Relaxed point defects in CdGe3Zn2Ga4N10 (P21)

Each is one defect in a periodic cell, named by the atoms that it adds and removes. Nearby atoms may have rearranged, and its site needn't be the most stable one. Unless it was free, the lattice is the bulk crystal's, which may come from another functional.

Mg in place of one Ga atom (Cd8Ga31Ge24MgN80Zn16, charge -1), relaxed in r2SCAN:
160
Lattice="6.4728 -10.4754 -0.0214 6.4728 10.4754 -0.0214 -1.9484 0 13.7973" pbc="T T T"
N 8.068 -5.629 0.8
N 1.572 -0.386 0.795
N 8.069 -0.384 0.798
N 8.07 4.846 0.801
Cd 7.953 -7.85 0.855
Cd 1.488 -2.602 0.886
Cd 7.949 -2.602 0.864
Cd 7.95 2.625 0.864
Ge 4.731 -7.854 1.003
Ge 4.732 -2.61 1.005
Ge 4.725 2.622 1.006
Ge 4.73 7.867 1.001
N 4.656 -6.009 1.145
N 4.643 -0.765 1.142
N 11.125 -0.763 1.119
N 4.653 4.473 1.145
N 9.764 -3.378 1.835
Ge 9.603 0.009 1.842
N 3.283 1.85 1.849
N 9.765 1.856 1.839
Zn 6.368 -5.25 1.885
Ge 3.135 -5.23 1.862
N 3.294 -3.389 1.854
Zn -0.106 -0.014 1.908
Ge 3.104 -0.002 1.86
Zn 6.362 -0.007 1.9
Ge 3.131 5.25 1.862
Zn 6.369 5.236 1.88
N 6.196 -8.477 1.972
N 6.195 -3.252 1.964
N 6.193 2.009 1.972
N 6.196 7.244 1.968
N 2.942 -0.604 3.593
N 9.519 -0.57 3.628
N 3.029 4.669 3.645
N 9.512 4.668 3.629
Ge 6.275 -7.86 3.739
Zn 3.081 -2.603 3.709
Ge 6.298 -2.608 3.73
Zn 9.549 -2.617 3.692
N 6.392 -0.768 3.734
Zn 3.086 2.607 3.713
Ge 6.261 2.63 3.747
Zn 9.545 2.621 3.693
Ge 6.274 7.854 3.739
N 6.319 -5.98 3.776
N 6.33 4.52 3.765
N 6.293 9.733 3.776
Mg 4.671 -0.014 4.55
N 4.767 -8.521 4.641
Ga 4.692 -5.228 4.571
Ga 7.917 -5.248 4.601
N 4.782 -3.278 4.638
N 7.844 -3.297 4.572
Ga 1.434 -0.014 4.599
Ga 7.91 -0.013 4.588
Ga 11.153 -0.004 4.552
N 1.354 1.955 4.589
N 4.765 2.033 4.64
N 7.834 1.96 4.563
Ga 4.687 5.224 4.57
Ga 7.917 5.238 4.598
N 4.768 7.188 4.641
N 7.831 7.194 4.569
N 4.674 -5.887 6.404
N 7.944 -5.896 6.448
Ga 1.446 -2.613 6.429
Ga 7.912 -2.618 6.407
N 7.942 -0.651 6.446
N 11.143 -0.65 6.386
Ga 1.445 2.611 6.431
Ga 4.705 2.63 6.441
Ga 7.909 2.613 6.406
N 4.674 4.606 6.414
N 7.942 4.584 6.444
Ga 4.702 -7.85 6.452
Ga 4.706 -2.596 6.458
N 4.675 -0.674 6.471
N 1.468 -0.647 6.461
Ga 4.703 7.861 6.452
N 6.326 -8.508 7.347
Ga 3.086 -5.234 7.337
Ga 6.301 -5.234 7.296
N 3.056 -3.275 7.31
N 9.532 -3.266 7.289
Ga -0.17 0.002 7.312
Ga 3.104 -0.007 7.337
Ga 6.281 -0.004 7.294
Ga 9.553 0.001 7.315
N 3.06 1.969 7.311
N 9.532 1.97 7.286
Ga 3.087 5.244 7.341
Ga 6.301 5.246 7.298
N 6.331 7.211 7.349
N 6.334 -3.278 7.352
N 6.33 1.969 7.352
N 6.229 -5.901 9.113
Ga 3.086 -2.615 9.149
Ga 9.558 -2.618 9.13
N -0.243 -0.66 9.131
N 6.24 -0.659 9.129
Ga 3.088 2.616 9.147
Ga 9.557 2.619 9.127
N 6.232 4.577 9.114
Ga 6.314 -7.858 9.177
N 3.167 -5.895 9.185
Ga 6.316 -2.615 9.177
N 3.157 -0.656 9.202
N 9.637 -0.656 9.161
Ga 6.313 2.615 9.176
N 3.166 4.581 9.188
Ga 6.316 7.858 9.178
N 4.68 -8.59 9.973
Ge 4.724 -5.232 10.013
Zn 7.922 -5.228 10.04
N 4.682 -3.352 9.977
Ge 4.723 0 10.016
Zn 7.924 0.011 10.042
Ge 11.194 0.003 9.985
N 4.681 1.884 9.979
Ge 4.724 5.241 10.015
Zn 7.923 5.247 10.04
N 4.682 7.123 9.976
N 1.494 -3.185 10.124
N 7.969 -3.185 10.105
Zn 1.448 0.011 10.062
N 1.493 2.057 10.123
N 7.969 2.056 10.104
N 4.8 -5.847 11.78
N 4.8 -0.609 11.786
N 4.802 4.626 11.781
N 4.795 9.863 11.768
Zn 4.626 -7.856 11.864
Ge 1.392 -2.602 11.913
Zn 4.627 -2.618 11.869
Ge 7.865 -2.604 11.893
N 1.227 -0.758 11.909
N 7.707 -0.759 11.892
Ge 1.391 2.635 11.911
Zn 4.627 2.614 11.87
Ge 7.866 2.635 11.892
N 1.23 4.481 11.911
N 7.705 4.481 11.891
Zn 4.629 7.854 11.868
N 6.341 -3.378 12.606
N -0.136 1.86 12.615
N 6.343 1.859 12.604
N 6.34 7.096 12.604
Ge 6.266 -5.225 12.752
Ge -0.215 0.012 12.76
Ge 6.269 0.011 12.752
Ge 6.267 5.249 12.752
Cd 3.041 -5.224 12.898
N 2.929 -3.007 12.946
Cd 3.038 0.012 12.9
Cd 9.517 0.011 12.872
N 2.928 2.234 12.946
N 9.404 2.231 12.926
Cd 3.041 5.246 12.896
N 2.931 7.467 12.947

Mg in place of one Ga atom (Cd8Ga31Ge24MgN80Zn16, charge +1), loosely relaxed in r2SCAN:
160
Lattice="6.4728 -10.4754 -0.0214 6.4728 10.4754 -0.0214 -1.9484 0 13.7973" pbc="T T T"
N 8.05 -5.605 0.809
N 1.551 -0.395 0.771
N 8.048 -0.396 0.78
N 8.064 4.861 0.798
Cd 7.934 -7.827 0.851
Cd 7.95 -2.623 0.863
Cd 7.95 2.658 0.855
Cd 7.951 7.859 0.86
Ge 4.722 -7.847 1
Ge 4.73 -2.603 1.035
Ge 11.189 -2.604 0.976
Ge 4.702 2.639 1.006
N 11.085 -0.759 1.112
N 4.642 4.48 1.148
N 4.661 -5.996 1.156
N 4.647 -0.748 1.206
Zn 6.338 0.105 1.627
N 9.759 -3.372 1.841
Ge 3.046 0.009 1.83
Ge 9.574 0.015 1.837
N 9.749 1.857 1.832
Ge 3.127 -5.231 1.862
Zn 6.362 -5.218 1.909
N 3.291 -3.387 1.858
Zn -0.14 -0.019 1.886
N 3.269 1.854 1.861
Zn 6.361 5.249 1.876
Ge 3.122 5.263 1.862
N 6.184 -8.486 1.962
N 6.203 -3.157 2.042
N 6.183 2.021 1.986
N 6.183 7.253 1.963
N 2.834 -0.625 3.546
N 9.411 -0.579 3.62
N 9.479 4.634 3.616
N 3.016 4.693 3.645
Ge 6.253 -7.872 3.726
Zn 3.051 -2.615 3.707
Zn 9.526 -2.634 3.698
Zn 9.512 2.597 3.686
Zn 3.034 2.671 3.699
Ge 6.246 7.851 3.734
N 6.311 -5.996 3.779
Ge 6.254 2.654 3.759
N 6.324 4.531 3.761
N 6.226 9.731 3.759
Ge 6.22 -2.701 3.858
Mg 4.428 0.19 4.4
N 6.101 -0.899 4.516
N 4.743 -8.53 4.638
Ga 4.655 -5.322 4.568
Ga 7.907 -5.257 4.609
N 4.698 -3.404 4.637
N 7.83 -3.31 4.604
Ga 1.353 -0.01 4.564
Ga 11.094 -0.014 4.55
N 7.801 1.943 4.581
N 1.336 1.95 4.58
N 4.725 2.125 4.635
Ga 4.679 5.223 4.577
Ga 7.91 5.244 4.591
N 4.749 7.186 4.645
N 7.809 7.198 4.565
Ga 7.887 -0.013 4.696
N 5.326 -0.863 5.88
N 4.687 -5.91 6.416
Ga 4.783 -2.696 6.411
Ga 1.458 -2.628 6.416
Ga 7.961 -2.625 6.437
N 1.462 -0.652 6.428
N 11.167 -0.658 6.382
Ga 1.43 2.628 6.407
Ga 7.933 2.633 6.416
Ga 4.734 2.654 6.449
N 4.691 4.612 6.426
N 7.959 4.601 6.443
Ga 4.707 -7.863 6.456
N 7.961 -5.903 6.452
N 8.086 -0.667 6.504
Ga 4.719 7.851 6.457
N 6.342 -8.513 7.349
Ga 6.318 -5.259 7.306
Ga 3.109 -5.23 7.336
N 9.566 -3.28 7.309
N 3.104 -3.232 7.286
Ga -0.193 0.006 7.316
Ga 6.432 -0.001 7.255
N 3.068 1.986 7.302
N 6.344 1.961 7.344
N 9.547 1.976 7.299
Ga 3.102 5.242 7.35
Ga 6.317 5.257 7.305
N 6.377 -3.31 7.361
Ga 9.629 0.015 7.361
Ga 2.86 0.106 7.439
N 6.358 7.219 7.354
N 6.241 -5.91 9.122
Ga 3.107 -2.637 9.142
Ga 9.579 -2.621 9.143
N -0.228 -0.658 9.13
N 3.197 -0.662 9.137
N 6.223 -0.668 9.056
Ga 9.569 2.631 9.137
N 6.245 4.579 9.114
Ga 6.321 -7.86 9.184
N 3.176 -5.881 9.183
Ga 6.329 -2.631 9.173
N 9.662 -0.662 9.185
Ga 3.099 2.643 9.174
Ga 6.33 2.624 9.174
N 3.176 4.585 9.194
Ga 6.33 7.857 9.186
N 4.691 -8.587 9.98
Ge 4.735 -5.235 10.018
Zn 7.93 -5.227 10.046
N 4.696 -3.351 9.976
Ge 4.75 0.018 9.986
Zn 7.934 0.01 10.02
Ge 11.207 0.008 10
N 4.694 1.891 9.97
Ge 4.739 5.242 10.02
Zn 7.935 5.248 10.044
N 4.703 7.121 9.984
N 1.519 -3.176 10.127
N 7.978 -3.183 10.104
Zn 1.442 0.011 10.074
N 1.509 2.048 10.125
N 7.974 2.054 10.102
N 4.794 -0.606 11.75
N 4.8 -5.842 11.785
N 4.806 4.624 11.784
N 4.798 9.86 11.772
Zn 4.626 -7.849 11.871
Ge 1.407 -2.608 11.922
Zn 4.638 -2.621 11.867
Ge 7.869 -2.603 11.889
N 1.235 -0.76 11.907
N 7.698 -0.757 11.867
Ge 1.395 2.637 11.917
Zn 4.63 2.619 11.873
Ge 7.869 2.636 11.891
N 1.234 4.481 11.918
N 7.714 4.482 11.893
Zn 4.637 7.852 11.875
N 6.345 -3.375 12.606
N -0.13 1.864 12.621
N 6.342 1.86 12.605
N 6.354 7.096 12.602
Ge -0.219 0.017 12.748
Ge 6.265 0.014 12.719
Ge 6.274 5.251 12.747
Ge 6.266 -5.222 12.753
Cd 3.045 -5.214 12.904
Cd 3.027 0.001 12.879
Cd 9.509 0.013 12.862
N 9.401 2.232 12.928
Cd 3.047 5.257 12.895
N 2.932 7.477 12.947
N 2.947 -2.982 12.976
N 2.931 2.223 12.958
